Relaxed structures: Fd-3m YRh2(111) on Fd-3m LuRh2(111)

1 cell of YRh2(111) on 1 of LuRh2(111), with [01-1] along [10-1]; the film is strained by −1.2% and −1.2% in the plane and +1.2% along its normal. The learned potential PET-MAD placed the film on the substrate, for up to three pairs of terminations. DFT then relaxed up to 6 Å on each side of the interface, with the rest of the substrate held and the rest of the film rigid, and the same atoms of each slab alone.

The interface (6 Lu, 24 Rh and 6 Y atoms), relaxed in r2SCAN+rVV10:
36
Lattice="5.2251 0 0 -2.6126 4.5251 0 0 0 38.4" pbc="T T F"
Rh -2.604 4.523 6.676
Lu 0.002 3.005 7.186
Rh 2.605 3.012 8.748
Rh 1.31 0.738 8.76
Rh 3.924 0.755 8.755
Lu 0.001 3.009 10.348
Rh 2.615 1.505 10.887
Lu 2.613 4.518 11.374
Rh 2.613 0 13.02
Rh -1.306 2.263 13.02
Rh 1.306 2.263 13.02
Lu 5.217 0.005 14.594
Rh -0.007 3.022 15.146
Lu 2.61 1.511 15.67
Rh 0.003 1.505 17.262
Rh -1.314 3.774 17.26
Rh 1.308 3.78 17.26
Lu 2.61 1.513 18.869
Rh -0.001 0.001 19.419
Y 0 3.02 19.957
Rh 1.308 0.76 21.569
Rh 3.919 0.758 21.572
Rh 2.613 3.016 21.571
Y 0.001 3.021 23.196
Rh 2.618 1.507 23.752
Y 0.005 0.001 24.312
Rh 2.61 0.007 25.933
Rh -1.31 2.268 25.928
Rh 1.303 2.268 25.93
Y 5.221 0.004 27.553
Rh -0.005 3.021 28.181
Y 2.608 1.515 28.551
Rh -0.001 1.495 30.288
Rh -1.317 3.796 30.286
Rh 1.332 3.785 30.276
Y 2.619 1.525 31.696

The strained slab of Fd-3m YRh2(111) alone (12 Rh and 6 Y atoms), relaxed in r2SCAN+rVV10:
18
Lattice="5.2251 0 0 -2.6126 4.5251 0 0 0 25.6" pbc="T T F"
Rh 0.003 0.003 6.7
Y -0.001 3.019 7.104
Rh 1.308 0.762 8.8
Rh 3.919 0.757 8.811
Rh 2.61 3.016 8.798
Y 0.001 3.021 10.39
Rh 2.617 1.51 10.965
Y 0.003 0.004 11.489
Rh 2.614 0.008 13.144
Rh -1.305 2.268 13.138
Rh 1.307 2.268 13.141
Y 0 0.004 14.764
Rh -0.001 3.021 15.392
Y 2.612 1.515 15.762
Rh 0.003 1.496 17.499
Rh -1.313 3.797 17.497
Rh 1.336 3.786 17.487
Y 2.623 1.525 18.907

The interface (6 Lu, 24 Rh and 6 Y atoms), relaxed in r2SCAN+rVV10:
36
Lattice="5.2251 0 0 -2.6126 4.5251 0 0 0 38.4" pbc="T T F"
Lu 2.609 1.504 7.202
Rh 2.607 4.519 7.498
Lu 0.001 3.01 8.301
Rh 1.293 0.747 9.686
Rh 3.931 0.742 9.691
Rh 2.618 3.03 9.688
Lu 0 3.016 11.395
Rh 2.613 1.51 11.811
Lu 0 0 12.372
Rh 2.61 0.01 13.964
Rh 1.308 2.266 13.958
Rh 3.913 2.266 13.959
Lu -0.002 0.005 15.57
Rh 0.001 3.018 16.084
Lu 2.615 1.512 16.63
Rh 0.002 1.51 18.208
Rh -1.304 3.775 18.214
Rh 1.311 3.778 18.206
Y 2.611 1.515 19.853
Rh -0.002 0.005 20.387
Y 0.005 3.02 20.979
Rh 1.309 0.757 22.575
Rh 3.925 0.758 22.578
Rh 2.618 3.025 22.579
Y 0.002 3.023 24.239
Rh 2.614 1.513 24.741
Y 0.008 0.002 25.315
Rh 3.917 2.253 26.948
Rh 2.62 0.021 26.956
Rh 1.332 2.258 26.952
Y -2.604 4.523 28.611
Rh 0.009 3.018 29.069
Y 2.62 1.505 29.96
Rh 0.007 1.498 31.17
Rh -1.307 3.772 31.171
Rh 1.325 3.771 31.175

The strained slab of Fd-3m YRh2(111) alone (12 Rh and 6 Y atoms), relaxed in r2SCAN+rVV10:
18
Lattice="5.2251 0 0 -2.6126 4.5251 0 0 0 25.6" pbc="T T F"
Y 2.603 1.52 7.087
Rh 0.001 0.004 7.607
Y -0.002 3.024 8.359
Rh 1.292 0.762 9.81
Rh 3.918 0.762 9.806
Rh 2.604 3.035 9.813
Y -0.006 3.028 11.541
Rh 2.614 1.514 11.969
Y -0.001 0.008 12.557
Rh 2.611 0.028 14.198
Rh 1.323 2.265 14.194
Rh 3.908 2.26 14.191
Y 0 0.005 15.853
Rh 0.001 3.024 16.311
Y 2.611 1.511 17.202
Rh -0.002 1.505 18.412
Rh -1.316 3.779 18.413
Rh 1.317 3.777 18.417

The interface (6 Lu, 24 Rh and 6 Y atoms), relaxed in r2SCAN+rVV10:
36
Lattice="5.2251 0 0 -2.6126 4.5251 0 0 0 38.4" pbc="T T F"
Rh 1.294 0.748 6.835
Rh 3.933 0.746 6.835
Rh 2.613 3.035 6.837
Lu -0.001 3.014 8.023
Rh 2.613 1.508 8.886
Lu 2.612 4.523 9.31
Rh -1.293 2.27 10.967
Rh 1.299 2.268 10.973
Rh 0.001 4.514 10.97
Lu 0 0 12.569
Rh 0.001 3.018 13.124
Lu 2.613 1.509 13.548
Rh 0 1.516 15.243
Rh -1.298 3.768 15.245
Rh 1.301 3.769 15.244
Lu 2.618 1.508 16.641
Rh 0.002 0.001 17.395
Lu -0.006 3.025 18.226
Rh 2.592 1.529 19.212
Y 5.214 0.013 19.95
Rh 2.604 0.008 21.409
Rh -1.311 2.278 21.413
Rh 1.285 2.283 21.411
Y 5.212 0.017 23.072
Rh -0.017 3.035 23.598
Y 2.598 1.527 24.134
Rh -0.019 1.532 25.778
Rh -1.326 3.792 25.775
Rh 1.287 3.793 25.773
Y 2.592 1.528 27.399
Rh 5.204 0.02 28.027
Y -0.021 3.039 28.396
Rh 1.315 0.785 30.122
Rh 3.891 0.796 30.131
Rh 2.595 3.02 30.133
Y -0.01 3.05 31.542
